Relaxed structures from a DFT study of an adlayer of CH3C on N/Ti-terminated TiN(100)

They can include metastable forms and reference structures, such as a clean host or a free molecule. Learned potentials proposed many of the starting structures, and made any amorphous part.

A slab (C2H3N48Ti48), relaxed in rev-vdW-DF2 with the first 48 atoms held:
101
Lattice="10.7848 0 0 -4.148 9.9552 0 0 0 22.5" pbc="T T F"
N 0.01 0 6
Ti 2.084 0.415 6
N 4.158 0.83 6
Ti 6.232 1.244 6
N 8.306 1.659 6
Ti -0.405 2.074 6
N 1.669 2.489 6
Ti 3.743 2.904 6
N 5.817 3.318 6
Ti 7.891 3.733 6
N -0.82 4.148 6
Ti 1.254 4.563 6
N 3.328 4.978 6
Ti 5.402 5.392 6
N 7.476 5.807 6
Ti -1.234 6.222 6
N 0.84 6.637 6
Ti 2.914 7.052 6
N 4.988 7.466 6
Ti 7.062 7.881 6
N -1.649 8.296 6
Ti 0.425 8.711 6
N 2.499 9.126 6
Ti 4.573 9.54 6
Ti 0.01 0 8.115
N 2.084 0.415 8.115
Ti 4.158 0.83 8.115
N 6.232 1.244 8.115
Ti 8.306 1.659 8.115
N -0.405 2.074 8.115
Ti 1.669 2.489 8.115
N 3.743 2.904 8.115
Ti 5.817 3.318 8.115
N 7.891 3.733 8.115
Ti -0.82 4.148 8.115
N 1.254 4.563 8.115
Ti 3.328 4.978 8.115
N 5.402 5.392 8.115
Ti 7.476 5.807 8.115
N -1.234 6.222 8.115
Ti 0.84 6.637 8.115
N 2.914 7.052 8.115
Ti 4.988 7.466 8.115
N 7.062 7.881 8.115
Ti -1.649 8.296 8.115
N 0.425 8.711 8.115
Ti 2.499 9.126 8.115
N 4.573 9.54 8.115
N 0.008 0.004 10.236
Ti 2.095 0.407 10.209
Ti 6.218 1.239 10.229
N 8.302 1.66 10.236
Ti -0.413 2.079 10.209
N 1.664 2.489 10.236
Ti 3.742 2.897 10.204
N 5.817 3.318 10.245
Ti 7.891 3.734 10.213
N -0.822 4.152 10.236
Ti 1.255 4.569 10.215
N 3.333 4.972 10.238
Ti 5.407 5.389 10.219
N 7.477 5.808 10.245
Ti -1.234 6.237 10.229
N 0.842 6.639 10.239
Ti 2.913 7.052 10.227
N 4.994 7.464 10.238
Ti 7.067 7.884 10.204
N 2.498 9.122 10.239
Ti 4.568 9.537 10.215
N 4.155 0.829 10.272
N -1.65 8.299 10.272
Ti 0.404 8.725 10.281
Ti 10.773 0.015 12.221
Ti 8.308 1.676 12.229
Ti 1.647 2.503 12.221
Ti 5.825 3.318 12.239
Ti -0.834 4.139 12.229
Ti 3.35 4.972 12.23
Ti 7.479 5.8 12.239
Ti 0.877 6.53 12.219
Ti 5.001 7.449 12.23
Ti 2.611 9.132 12.22
N 2.019 0.458 12.299
Ti 4.126 0.879 12.342
Ti -1.707 8.307 12.342
N 6.234 1.233 12.395
N -0.414 2.08 12.374
N 3.743 2.899 12.395
N 7.89 3.734 12.388
N 1.258 4.549 12.396
N 5.408 5.388 12.386
N -1.223 6.224 12.395
N 2.923 7.045 12.39
N 7.066 7.883 12.395
N 0.478 8.675 12.377
N 4.587 9.542 12.396
C -0.113 9.072 13.594
C 0.511 8.65 14.904
H 0.547 7.548 15.032
H 1.546 9.028 15.036
H -0.078 9.044 15.744

A slab (C2H3N48Ti48), relaxed in rev-vdW-DF2 with the first 48 atoms held:
101
Lattice="10.7848 0 0 -4.148 9.9552 0 0 0 22.5" pbc="T T F"
N 0.01 0 6
Ti 2.084 0.415 6
N 4.158 0.83 6
Ti 6.232 1.244 6
N 8.306 1.659 6
Ti -0.405 2.074 6
N 1.669 2.489 6
Ti 3.743 2.904 6
N 5.817 3.318 6
Ti 7.891 3.733 6
N -0.82 4.148 6
Ti 1.254 4.563 6
N 3.328 4.978 6
Ti 5.402 5.392 6
N 7.476 5.807 6
Ti -1.234 6.222 6
N 0.84 6.637 6
Ti 2.914 7.052 6
N 4.988 7.466 6
Ti 7.062 7.881 6
N -1.649 8.296 6
Ti 0.425 8.711 6
N 2.499 9.126 6
Ti 4.573 9.54 6
Ti 0.01 0 8.115
N 2.084 0.415 8.115
Ti 4.158 0.83 8.115
N 6.232 1.244 8.115
Ti 8.306 1.659 8.115
N -0.405 2.074 8.115
Ti 1.669 2.489 8.115
N 3.743 2.904 8.115
Ti 5.817 3.318 8.115
N 7.891 3.733 8.115
Ti -0.82 4.148 8.115
N 1.254 4.563 8.115
Ti 3.328 4.978 8.115
N 5.402 5.392 8.115
Ti 7.476 5.807 8.115
N -1.234 6.222 8.115
Ti 0.84 6.637 8.115
N 2.914 7.052 8.115
Ti 4.988 7.466 8.115
N 7.062 7.881 8.115
Ti -1.649 8.296 8.115
N 0.425 8.711 8.115
Ti 2.499 9.126 8.115
N 4.573 9.54 8.115
Ti 2.079 0.411 10.204
N 4.151 0.832 10.238
Ti 6.232 1.244 10.227
N 8.303 1.657 10.239
Ti -0.405 2.059 10.229
N 1.669 2.488 10.245
Ti 3.738 2.907 10.219
N 5.812 3.324 10.238
Ti 7.891 3.727 10.215
N -0.818 4.144 10.236
Ti 1.255 4.562 10.213
N 3.329 4.978 10.245
Ti 5.403 5.398 10.204
N 7.481 5.807 10.236
Ti -1.226 6.216 10.209
N 0.844 6.636 10.236
Ti 2.927 7.057 10.229
Ti 7.051 7.888 10.209
N -1.647 8.292 10.236
Ti 0.43 8.714 10.215
N 2.5 9.129 10.239
N 4.99 7.466 10.272
Ti 4.594 9.526 10.281
N -4.137 9.952 10.273
Ti 4.144 0.847 12.23
Ti 8.269 1.765 12.22
Ti 1.666 2.496 12.239
Ti 5.796 3.324 12.23
Ti -0.805 4.156 12.229
Ti 3.32 4.977 12.239
Ti 7.499 5.792 12.221
Ti 0.837 6.62 12.229
Ti -1.627 8.281 12.221
Ti 2.386 9.119 12.219
Ti 5.019 7.417 12.342
N 7.127 7.838 12.299
Ti -4.081 9.945 12.343
N 2.08 0.412 12.395
N 6.222 1.251 12.39
N -0.416 2.072 12.395
N 3.737 2.908 12.386
N 7.888 3.747 12.396
N 1.255 4.562 12.388
N 5.403 5.397 12.395
N -1.225 6.216 12.374
N 2.911 7.063 12.395
N 0.411 8.709 12.396
N 4.519 9.576 12.377
C 5.112 9.18 13.594
C 4.48 9.589 14.904
H 8.592 0.734 15.045
H 3.444 9.21 15.025
H 5.063 9.185 15.745

A slab (C4H6N48Ti48), relaxed in rev-vdW-DF2 with the first 48 atoms held:
106
Lattice="10.7848 0 0 -4.148 9.9552 0 0 0 22.5" pbc="T T F"
N 0.01 0 6
Ti 2.084 0.415 6
N 4.158 0.83 6
Ti 6.232 1.244 6
N 8.306 1.659 6
Ti -0.405 2.074 6
N 1.669 2.489 6
Ti 3.743 2.904 6
N 5.817 3.318 6
Ti 7.891 3.733 6
N -0.82 4.148 6
Ti 1.254 4.563 6
N 3.328 4.978 6
Ti 5.402 5.392 6
N 7.476 5.807 6
Ti -1.234 6.222 6
N 0.84 6.637 6
Ti 2.914 7.052 6
N 4.988 7.466 6
Ti 7.062 7.881 6
N -1.649 8.296 6
Ti 0.425 8.711 6
N 2.499 9.126 6
Ti 4.573 9.54 6
Ti 0.01 0 8.115
N 2.084 0.415 8.115
Ti 4.158 0.83 8.115
N 6.232 1.244 8.115
Ti 8.306 1.659 8.115
N -0.405 2.074 8.115
Ti 1.669 2.489 8.115
N 3.743 2.904 8.115
Ti 5.817 3.318 8.115
N 7.891 3.733 8.115
Ti -0.82 4.148 8.115
N 1.254 4.563 8.115
Ti 3.328 4.978 8.115
N 5.402 5.392 8.115
Ti 7.476 5.807 8.115
N -1.234 6.222 8.115
Ti 0.84 6.637 8.115
N 2.914 7.052 8.115
Ti 4.988 7.466 8.115
N 7.062 7.881 8.115
Ti -1.649 8.296 8.115
N 0.425 8.711 8.115
Ti 2.499 9.126 8.115
N 4.573 9.54 8.115
Ti 2.093 0.417 10.192
Ti 6.205 1.241 10.224
N 8.302 1.658 10.236
Ti -0.405 2.083 10.195
N 5.815 3.319 10.242
Ti 7.897 3.74 10.218
N -0.815 4.15 10.238
Ti 1.263 4.548 10.215
N 3.334 4.974 10.236
Ti 5.406 5.394 10.224
N 7.481 5.808 10.239
Ti -1.235 6.225 10.217
N 0.842 6.635 10.239
Ti 2.914 7.06 10.226
N 4.992 7.47 10.232
Ti 7.063 7.872 10.191
N 2.491 9.128 10.24
Ti 4.557 9.534 10.207
N 6.637 9.953 10.229
N 4.153 0.829 10.281
N 1.667 2.488 10.261
Ti 3.724 2.869 10.271
N -1.651 8.292 10.261
Ti 0.4 8.736 10.273
N 1.993 0.394 12.231
Ti 8.32 1.666 12.225
Ti 5.926 3.349 12.22
Ti -0.833 4.141 12.233
Ti 3.35 5.079 12.215
Ti 7.488 5.814 12.233
Ti 0.856 6.543 12.216
Ti 5.004 7.463 12.225
Ti 2.6 9.137 12.221
Ti 6.611 9.947 12.208
Ti 1.609 2.453 12.328
Ti -1.717 8.305 12.331
Ti 4.099 0.817 12.429
N 6.232 1.248 12.391
N -0.411 2.066 12.387
N 3.779 2.956 12.386
N 7.913 3.735 12.402
N 1.267 4.556 12.393
N 5.415 5.396 12.389
N -1.22 6.219 12.383
N 2.916 7.067 12.398
N 7.058 7.881 12.391
N 0.47 8.679 12.385
N 4.579 9.548 12.391
C 3.332 2.431 13.625
C -0.148 8.987 13.628
C 3.657 3.148 14.913
C 0.435 8.457 14.916
H 3.216 4.166 14.981
H 0.428 7.348 14.987
H 4.747 3.254 15.088
H 1.48 8.788 15.085
H 3.253 2.58 15.764
H -0.155 8.825 15.768

A slab (C4H6N48Ti48), relaxed in rev-vdW-DF2 with the first 48 atoms held:
106
Lattice="10.7848 0 0 -4.148 9.9552 0 0 0 22.5" pbc="T T F"
N 0.01 0 6
Ti 2.084 0.415 6
N 4.158 0.83 6
Ti 6.232 1.244 6
N 8.306 1.659 6
Ti -0.405 2.074 6
N 1.669 2.489 6
Ti 3.743 2.904 6
N 5.817 3.318 6
Ti 7.891 3.733 6
N -0.82 4.148 6
Ti 1.254 4.563 6
N 3.328 4.978 6
Ti 5.402 5.392 6
N 7.476 5.807 6
Ti -1.234 6.222 6
N 0.84 6.637 6
Ti 2.914 7.052 6
N 4.988 7.466 6
Ti 7.062 7.881 6
N -1.649 8.296 6
Ti 0.425 8.711 6
N 2.499 9.126 6
Ti 4.573 9.54 6
Ti 0.01 0 8.115
N 2.084 0.415 8.115
Ti 4.158 0.83 8.115
N 6.232 1.244 8.115
Ti 8.306 1.659 8.115
N -0.405 2.074 8.115
Ti 1.669 2.489 8.115
N 3.743 2.904 8.115
Ti 5.817 3.318 8.115
N 7.891 3.733 8.115
Ti -0.82 4.148 8.115
N 1.254 4.563 8.115
Ti 3.328 4.978 8.115
N 5.402 5.392 8.115
Ti 7.476 5.807 8.115
N -1.234 6.222 8.115
Ti 0.84 6.637 8.115
N 2.914 7.052 8.115
Ti 4.988 7.466 8.115
N 7.062 7.881 8.115
Ti -1.649 8.296 8.115
N 0.425 8.711 8.115
Ti 2.499 9.126 8.115
N 4.573 9.54 8.115
N 0.003 0.004 10.23
Ti 2.094 0.407 10.212
Ti 6.211 1.255 10.232
N 8.296 1.662 10.238
Ti -0.421 2.075 10.209
N 1.66 2.487 10.23
Ti 7.882 3.732 10.195
N -0.822 4.153 10.234
Ti 1.273 4.569 10.219
Ti 5.402 5.383 10.203
N 7.482 5.813 10.238
Ti -1.225 6.241 10.217
N 0.847 6.636 10.238
Ti 2.914 7.045 10.21
N 4.997 7.472 10.232
Ti 7.074 7.895 10.189
N 2.497 9.126 10.238
Ti 4.566 9.548 10.208
N 4.155 0.826 10.271
Ti 3.755 2.923 10.255
N 5.814 3.318 10.277
N 3.335 4.974 10.263
N -1.648 8.297 10.269
Ti 0.404 8.718 10.263
Ti 8.308 1.673 12.233
Ti 1.535 2.468 12.2
Ti -0.846 4.157 12.222
Ti 7.487 5.822 12.222
Ti 0.874 6.529 12.218
Ti 5.01 7.474 12.213
Ti 2.612 9.132 12.212
Ti 6.617 9.952 12.217
N 2.012 0.455 12.31
Ti 4.138 0.783 12.328
Ti 3.387 5.022 12.324
N 5.451 5.454 12.304
Ti -1.706 8.296 12.341
N 6.223 1.231 12.401
N -0.441 2.078 12.385
N 3.68 2.853 12.364
Ti 5.868 3.35 12.35
N 7.884 3.745 12.397
N 1.255 4.538 12.399
N -1.218 6.221 12.389
N 2.936 7.044 12.393
N 7.069 7.892 12.386
N 0.496 8.657 12.367
N 4.582 9.548 12.395
C 4.127 3.388 13.596
C -0.123 9.001 13.593
H 2.448 2.92 14.931
C 3.558 2.875 14.902
C 0.558 8.666 14.9
H 1.578 9.097 14.983
H 3.849 1.832 15.134
H 0.65 7.575 15.077
H 3.918 3.498 15.733
H -0.024 9.071 15.74

A slab (C4H6N48Ti48), relaxed in rev-vdW-DF2 with the first 48 atoms held:
106
Lattice="10.7848 0 0 -4.148 9.9552 0 0 0 22.5" pbc="T T F"
N 0.01 0 6
Ti 2.084 0.415 6
N 4.158 0.83 6
Ti 6.232 1.244 6
N 8.306 1.659 6
Ti -0.405 2.074 6
N 1.669 2.489 6
Ti 3.743 2.904 6
N 5.817 3.318 6
Ti 7.891 3.733 6
N -0.82 4.148 6
Ti 1.254 4.563 6
N 3.328 4.978 6
Ti 5.402 5.392 6
N 7.476 5.807 6
Ti -1.234 6.222 6
N 0.84 6.637 6
Ti 2.914 7.052 6
N 4.988 7.466 6
Ti 7.062 7.881 6
N -1.649 8.296 6
Ti 0.425 8.711 6
N 2.499 9.126 6
Ti 4.573 9.54 6
Ti 0.01 0 8.115
N 2.084 0.415 8.115
Ti 4.158 0.83 8.115
N 6.232 1.244 8.115
Ti 8.306 1.659 8.115
N -0.405 2.074 8.115
Ti 1.669 2.489 8.115
N 3.743 2.904 8.115
Ti 5.817 3.318 8.115
N 7.891 3.733 8.115
Ti -0.82 4.148 8.115
N 1.254 4.563 8.115
Ti 3.328 4.978 8.115
N 5.402 5.392 8.115
Ti 7.476 5.807 8.115
N -1.234 6.222 8.115
Ti 0.84 6.637 8.115
N 2.914 7.052 8.115
Ti 4.988 7.466 8.115
N 7.062 7.881 8.115
Ti -1.649 8.296 8.115
N 0.425 8.711 8.115
Ti 2.499 9.126 8.115
N 4.573 9.54 8.115
N 0.003 0.002 10.234
Ti 2.075 0.401 10.214
N 4.157 0.83 10.232
Ti 6.244 1.236 10.199
Ti -0.42 2.075 10.211
N 1.67 2.488 10.232
Ti 3.743 2.904 10.191
N 5.817 3.319 10.232
Ti 7.907 3.732 10.211
Ti 1.242 4.571 10.199
N 3.329 4.977 10.232
Ti 5.412 5.406 10.214
N 7.483 5.805 10.234
Ti 2.907 7.066 10.211
N 4.983 7.472 10.234
Ti 7.062 7.881 10.232
N -1.645 8.29 10.234
Ti 0.432 8.697 10.211
N 8.303 1.659 10.274
N -0.817 4.148 10.274
Ti -1.21 6.206 10.275
N 0.841 6.634 10.274
N 2.498 9.128 10.274
Ti 4.548 9.557 10.275
Ti 0.1 0.011 12.213
Ti 4.146 0.846 12.214
Ti 1.689 2.484 12.214
Ti 5.798 3.323 12.214
Ti 3.341 4.962 12.214
Ti 7.387 5.796 12.213
Ti 5.012 7.379 12.213
Ti -1.674 8.383 12.213
N 6.168 1.287 12.297
Ti 8.268 1.706 12.345
Ti -0.781 4.101 12.345
N 1.318 4.52 12.297
Ti 0.898 6.62 12.345
Ti 2.441 9.143 12.345
N 2.096 0.433 12.407
N -0.401 2.071 12.402
N 3.743 2.904 12.355
N 7.888 3.736 12.402
N 5.39 5.374 12.407
N -1.283 6.254 12.375
N 2.918 7.049 12.402
N 7.062 7.881 12.39
N 0.421 8.713 12.402
N 4.621 9.508 12.375
C -0.693 5.861 13.597
C 4.031 9.902 13.597
C -1.324 6.282 14.904
C 4.663 9.481 14.904
H -2.358 5.899 15.033
H -1.366 7.384 15.033
H 4.706 8.379 15.033
H 5.696 9.866 15.033
H -0.737 5.89 15.747
H 4.075 9.873 15.747

A slab (C8H12N48Ti48), relaxed in rev-vdW-DF2 with the first 48 atoms held:
116
Lattice="10.7848 0 0 -4.148 9.9552 0 0 0 22.5" pbc="T T F"
N 0.01 0 6
Ti 2.084 0.415 6
N 4.158 0.83 6
Ti 6.232 1.244 6
N 8.306 1.659 6
Ti -0.405 2.074 6
N 1.669 2.489 6
Ti 3.743 2.904 6
N 5.817 3.318 6
Ti 7.891 3.733 6
N -0.82 4.148 6
Ti 1.254 4.563 6
N 3.328 4.978 6
Ti 5.402 5.392 6
N 7.476 5.807 6
Ti -1.234 6.222 6
N 0.84 6.637 6
Ti 2.914 7.052 6
N 4.988 7.466 6
Ti 7.062 7.881 6
N -1.649 8.296 6
Ti 0.425 8.711 6
N 2.499 9.126 6
Ti 4.573 9.54 6
Ti 0.01 0 8.115
N 2.084 0.415 8.115
Ti 4.158 0.83 8.115
N 6.232 1.244 8.115
Ti 8.306 1.659 8.115
N -0.405 2.074 8.115
Ti 1.669 2.489 8.115
N 3.743 2.904 8.115
Ti 5.817 3.318 8.115
N 7.891 3.733 8.115
Ti -0.82 4.148 8.115
N 1.254 4.563 8.115
Ti 3.328 4.978 8.115
N 5.402 5.392 8.115
Ti 7.476 5.807 8.115
N -1.234 6.222 8.115
Ti 0.84 6.637 8.115
N 2.914 7.052 8.115
Ti 4.988 7.466 8.115
N 7.062 7.881 8.115
Ti -1.649 8.296 8.115
N 0.425 8.711 8.115
Ti 2.499 9.126 8.115
N 4.573 9.54 8.115
N 0.009 0.008 10.236
Ti 2.077 0.429 10.205
N 4.155 0.828 10.237
Ti 6.23 1.25 10.227
N 8.313 1.661 10.231
N 5.817 3.324 10.241
Ti 7.908 3.731 10.204
Ti 1.254 4.563 10.177
Ti 5.385 5.394 10.204
N 7.476 5.801 10.241
N 4.981 7.465 10.231
Ti 7.063 7.876 10.227
N -1.646 8.298 10.237
Ti 0.432 8.696 10.205
N 2.5 9.118 10.236
Ti 4.573 9.54 10.225
Ti -0.385 2.109 10.253
N 1.669 2.483 10.259
Ti 3.709 2.923 10.26
N -0.825 4.149 10.258
N 3.334 4.977 10.258
Ti -1.201 6.203 10.26
N 0.84 6.642 10.259
Ti 2.894 7.017 10.253
N 1.254 4.563 12.144
Ti 4.189 0.752 12.21
Ti 8.218 1.626 12.209
Ti 5.888 3.322 12.218
Ti 7.405 5.804 12.217
Ti 5.076 7.499 12.209
Ti -1.68 8.373 12.21
Ti 2.497 9.201 12.217
Ti 6.648 9.88 12.217
N 2.092 0.421 12.374
N 6.21 1.252 12.416
N -0.459 2.023 12.383
Ti 1.67 2.54 12.419
N 3.787 2.859 12.389
N 7.89 3.736 12.374
Ti -0.767 4.145 12.412
Ti 3.275 4.981 12.412
N 5.404 5.39 12.374
N -1.278 6.266 12.39
Ti 0.839 6.586 12.419
N 2.967 7.103 12.382
N 7.084 7.874 12.416
N 0.416 8.705 12.374
N 4.573 9.54 12.384
C -0.021 2.508 13.658
C 3.289 3.296 13.662
C -0.778 5.831 13.662
C 2.531 6.617 13.658
C -0.594 1.95 14.938
C 3.861 2.751 14.946
C -1.353 6.372 14.947
C 3.103 7.176 14.937
H 3.846 1.642 15.005
H 9.082 1.987 14.982
H 4.212 7.141 14.982
H -1.341 7.48 15.008
H -0.294 0.903 15.143
H 4.903 3.076 15.144
H -2.395 6.044 15.142
H 2.801 8.223 15.143
H -0.229 2.552 15.782
H 3.254 3.116 15.788
H -0.747 6.006 15.788
H 2.739 6.573 15.782

A slab (C8H12N48Ti48), relaxed in rev-vdW-DF2 with the first 48 atoms held:
116
Lattice="10.7848 0 0 -4.148 9.9552 0 0 0 22.5" pbc="T T F"
N 0.01 0 6
Ti 2.084 0.415 6
N 4.158 0.83 6
Ti 6.232 1.244 6
N 8.306 1.659 6
Ti -0.405 2.074 6
N 1.669 2.489 6
Ti 3.743 2.904 6
N 5.817 3.318 6
Ti 7.891 3.733 6
N -0.82 4.148 6
Ti 1.254 4.563 6
N 3.328 4.978 6
Ti 5.402 5.392 6
N 7.476 5.807 6
Ti -1.234 6.222 6
N 0.84 6.637 6
Ti 2.914 7.052 6
N 4.988 7.466 6
Ti 7.062 7.881 6
N -1.649 8.296 6
Ti 0.425 8.711 6
N 2.499 9.126 6
Ti 4.573 9.54 6
Ti 0.01 0 8.115
N 2.084 0.415 8.115
Ti 4.158 0.83 8.115
N 6.232 1.244 8.115
Ti 8.306 1.659 8.115
N -0.405 2.074 8.115
Ti 1.669 2.489 8.115
N 3.743 2.904 8.115
Ti 5.817 3.318 8.115
N 7.891 3.733 8.115
Ti -0.82 4.148 8.115
N 1.254 4.563 8.115
Ti 3.328 4.978 8.115
N 5.402 5.392 8.115
Ti 7.476 5.807 8.115
N -1.234 6.222 8.115
Ti 0.84 6.637 8.115
N 2.914 7.052 8.115
Ti 4.988 7.466 8.115
N 7.062 7.881 8.115
Ti -1.649 8.296 8.115
N 0.425 8.711 8.115
Ti 2.499 9.126 8.115
N 4.573 9.54 8.115
Ti 2.09 0.399 10.213
N 4.163 0.836 10.228
Ti 6.236 1.251 10.21
N 8.308 1.662 10.234
Ti -0.413 2.077 10.206
N 1.675 2.484 10.222
Ti 3.753 2.908 10.163
N 5.824 3.315 10.246
Ti 1.254 4.568 10.177
Ti 5.393 5.389 10.179
Ti 2.907 7.044 10.244
N -1.653 8.29 10.241
Ti 0.428 8.7 10.218
N 2.502 9.128 10.231
Ti 4.581 9.531 10.213
N -4.134 9.948 10.228
Ti 7.877 3.768 10.281
N -0.818 4.153 10.277
N 3.321 4.976 10.252
N 7.467 5.806 10.29
Ti -1.236 6.213 10.312
N 0.835 6.634 10.26
N 4.984 7.469 10.255
Ti 7.045 7.842 10.277
Ti 0.003 0.099 12.205
Ti 4.166 0.855 12.219
Ti 8.335 1.59 12.213
Ti 1.702 2.459 12.202
N 1.305 4.49 12.235
N 5.34 5.36 12.19
Ti -1.574 8.439 12.208
Ti 2.462 9.243 12.205
Ti 5.755 3.3 12.309
Ti -0.658 4.1 12.341
Ti 3.32 4.92 12.337
Ti 0.87 6.575 12.322
Ti 4.961 7.431 12.32
N 2.092 0.436 12.398
N 6.238 1.272 12.396
N -0.391 2.089 12.413
N 3.739 2.905 12.398
N 7.934 3.706 12.396
N -1.278 6.307 12.427
N 2.885 7.16 12.366
N 7.067 7.957 12.404
N 0.438 8.734 12.403
N 4.573 9.545 12.395
Ti 7.29 5.757 12.48
C 7.294 3.98 13.639
C -0.748 5.755 13.61
C 2.963 6.511 13.617
C 6.707 7.377 13.656
H 2.149 8.16 14.813
H 7.726 2.251 14.928
C 7.8 3.36 14.915
C 2.818 7.278 14.913
C 6.784 8.193 14.923
H 6.113 9.078 14.915
C -1.026 6.328 14.972
H -0.877 7.428 15.015
H 8.856 3.624 15.118
H -2.981 8.56 15.147
H -2.058 6.123 15.309
H 3.779 7.64 15.32
H -0.335 5.885 15.706
H 2.373 6.631 15.685
H 7.199 3.718 15.765
H 6.475 7.575 15.78

A slab (C8H12N48Ti48), relaxed in rev-vdW-DF2 with the first 48 atoms held:
116
Lattice="10.7848 0 0 -4.148 9.9552 0 0 0 22.5" pbc="T T F"
N 0.01 0 6
Ti 2.084 0.415 6
N 4.158 0.83 6
Ti 6.232 1.244 6
N 8.306 1.659 6
Ti -0.405 2.074 6
N 1.669 2.489 6
Ti 3.743 2.904 6
N 5.817 3.318 6
Ti 7.891 3.733 6
N -0.82 4.148 6
Ti 1.254 4.563 6
N 3.328 4.978 6
Ti 5.402 5.392 6
N 7.476 5.807 6
Ti -1.234 6.222 6
N 0.84 6.637 6
Ti 2.914 7.052 6
N 4.988 7.466 6
Ti 7.062 7.881 6
N -1.649 8.296 6
Ti 0.425 8.711 6
N 2.499 9.126 6
Ti 4.573 9.54 6
Ti 0.01 0 8.115
N 2.084 0.415 8.115
Ti 4.158 0.83 8.115
N 6.232 1.244 8.115
Ti 8.306 1.659 8.115
N -0.405 2.074 8.115
Ti 1.669 2.489 8.115
N 3.743 2.904 8.115
Ti 5.817 3.318 8.115
N 7.891 3.733 8.115
Ti -0.82 4.148 8.115
N 1.254 4.563 8.115
Ti 3.328 4.978 8.115
N 5.402 5.392 8.115
Ti 7.476 5.807 8.115
N -1.234 6.222 8.115
Ti 0.84 6.637 8.115
N 2.914 7.052 8.115
Ti 4.988 7.466 8.115
N 7.062 7.881 8.115
Ti -1.649 8.296 8.115
N 0.425 8.711 8.115
Ti 2.499 9.126 8.115
N 4.573 9.54 8.115
Ti 2.1 0.393 10.205
Ti 6.208 1.268 10.224
N 8.293 1.668 10.233
Ti -0.423 2.068 10.21
N 1.668 2.482 10.226
Ti 3.767 2.925 10.234
Ti 7.855 3.756 10.247
N -0.818 4.151 10.227
Ti 1.274 4.565 10.203
Ti 5.418 5.383 10.193
Ti -1.249 6.243 10.198
N 0.844 6.633 10.229
Ti 2.914 7.054 10.196
N 4.992 7.474 10.223
Ti 7.096 7.869 10.243
Ti 0.396 8.717 10.244
N 2.491 9.131 10.231
Ti 4.567 9.55 10.21
N -4.142 9.952 10.223
N 4.156 0.826 10.273
N 5.815 3.322 10.286
N 3.334 4.975 10.254
N 7.483 5.813 10.272
N -1.649 8.294 10.285
Ti -0.033 0.078 12.197
Ti 8.318 1.591 12.213
Ti 1.567 2.465 12.194
Ti -0.737 4.147 12.193
N 5.396 5.478 12.242
Ti 0.891 6.543 12.199
Ti 4.907 7.481 12.19
Ti 2.581 9.131 12.206
N 2.018 0.443 12.307
Ti 4.146 0.795 12.337
Ti 3.358 5.012 12.316
N -1.17 6.186 12.302
N 6.227 1.239 12.387
N -0.431 2.085 12.394
N 3.682 2.855 12.357
N 7.939 3.713 12.39
N 1.27 4.54 12.396
Ti 7.478 5.817 12.427
N 2.916 7.045 12.392
N 7.016 7.922 12.383
N 0.487 8.656 12.368
N 4.574 9.54 12.404
Ti 5.8 3.378 12.46
Ti -1.643 8.279 12.451
C 4.036 3.392 13.633
C -0.042 9.048 13.634
C 7.396 4.064 13.673
C 7.543 7.57 13.668
H 2.235 3.01 14.849
C 3.342 2.905 14.887
C 8.102 3.658 14.944
C 6.841 8.005 14.933
C 0.738 8.776 14.901
H 1.737 9.263 14.926
H -1.65 4.056 15.027
H 5.811 7.604 15.031
H 3.562 1.849 15.134
H 8.158 2.559 15.09
H 0.892 7.696 15.094
H 6.781 9.106 15.053
H 3.677 3.509 15.743
H 7.544 4.059 15.804
H 7.403 7.628 15.801
H 0.183 9.171 15.764
